Relaxed surfaces of ZrSb3 (P21/m)

Miller indices refer to the conventional cell with roughly a = 7.4 Å, b = 4.0 Å, c = 41.2 Å, beta = 90.2°. A slab's termination, or an adsorbate's site, needn't be the most stable one. Unless it was free, the lattice is the bulk crystal's, which may come from another functional.

A (001) slab (36 Sb and 12 Zr atoms), relaxed in r2SCAN+D3(BJ) with the first 36 atoms held:
48
Lattice="4.0344 0 0 0 7.3793 0 0 0 53.8443" pbc="T T F"
Sb 3.026 2.064 13.127
Sb 1.009 5.772 13.227
Sb 3.026 0.11 15.552
Sb 1.009 2.651 15.935
Sb 3.026 4.601 16.827
Zr 3.026 1.781 18.11
Sb 1.009 6.908 18.089
Zr 3.026 5.411 19.775
Sb 1.009 3.181 19.917
Sb 3.026 0.978 20.923
Sb 1.009 6.411 21.761
Sb 3.026 4.201 22.744
Zr 1.009 1.931 22.898
Zr 1.009 5.618 24.591
Sb 3.026 0.509 24.735
Sb 1.009 2.726 25.72
Sb 3.026 4.658 26.572
Sb 1.009 6.871 27.553
Zr 3.026 1.765 27.7
Zr 3.026 5.454 29.395
Sb 1.009 3.181 29.54
Sb 3.026 0.966 30.521
Sb 1.009 6.413 31.376
Sb 3.026 4.198 32.357
Zr 1.009 1.925 32.502
Zr 1.009 5.615 34.196
Sb 3.026 0.508 34.344
Sb 1.009 2.722 35.324
Sb 3.026 4.654 36.177
Sb 1.009 6.87 37.162
Zr 3.026 1.761 37.305
Zr 3.026 5.448 38.998
Sb 1.009 3.178 39.153
Sb 3.026 0.969 40.135
Sb 1.009 6.402 40.973
Sb 3.026 4.198 41.98
Sb 3.026 1.845 7.509
Sb 1.009 5.53 7.462
Sb 1.009 3.124 9.076
Sb 3.026 6.771 9.065
Sb 1.009 0.762 11.585
Sb 3.026 4.548 11.596
Zr 1.009 1.976 42.132
Zr 1.009 5.611 43.775
Sb 3.026 0.485 43.86
Sb 1.009 2.785 45.114
Sb 3.026 4.774 45.975
Sb 1.009 7.196 46.309

A (001) slab (36 Sb and 12 Zr atoms), relaxed in r2SCAN+D3(BJ):
48
Lattice="4.0344 0 0 0 7.3793 0 0 0 53.7429" pbc="T T F"
Sb 1.009 0.56 7.401
Sb 3.026 4.416 7.492
Sb 3.026 1.886 8.933
Sb 1.009 5.621 9.133
Sb 3.026 0.11 11.505
Sb 1.009 2.635 11.844
Sb 3.026 4.58 12.748
Zr 3.026 1.784 14.038
Sb 1.009 6.913 14.004
Zr 3.026 5.404 15.695
Sb 1.009 3.182 15.843
Sb 3.026 0.977 16.848
Sb 1.009 6.411 17.682
Sb 3.026 4.201 18.666
Zr 1.009 1.93 18.822
Zr 1.009 5.619 20.512
Sb 3.026 0.511 20.662
Sb 1.009 2.728 21.643
Sb 3.026 4.659 22.494
Sb 1.009 6.872 23.474
Zr 3.026 1.766 23.623
Zr 3.026 5.454 25.317
Sb 1.009 3.182 25.464
Sb 3.026 0.966 26.444
Sb 1.009 6.414 27.299
Sb 3.026 4.198 28.279
Zr 1.009 1.926 28.426
Zr 1.009 5.614 30.12
Sb 3.026 0.507 30.269
Sb 1.009 2.721 31.248
Sb 3.026 4.651 32.1
Sb 1.009 6.869 33.081
Zr 3.026 1.76 33.231
Zr 3.026 5.449 34.921
Sb 1.009 3.178 35.077
Sb 3.026 0.969 36.061
Sb 1.009 6.403 36.895
Sb 3.026 4.197 37.9
Zr 1.009 1.975 38.048
Sb 3.026 0.467 39.739
Zr 1.009 5.595 39.705
Sb 1.009 2.799 40.994
Sb 3.026 4.745 41.899
Sb 1.009 7.27 42.238
Sb 3.026 1.758 44.61
Sb 1.009 5.494 44.81
Sb 1.009 2.963 46.251
Sb 3.026 6.82 46.342
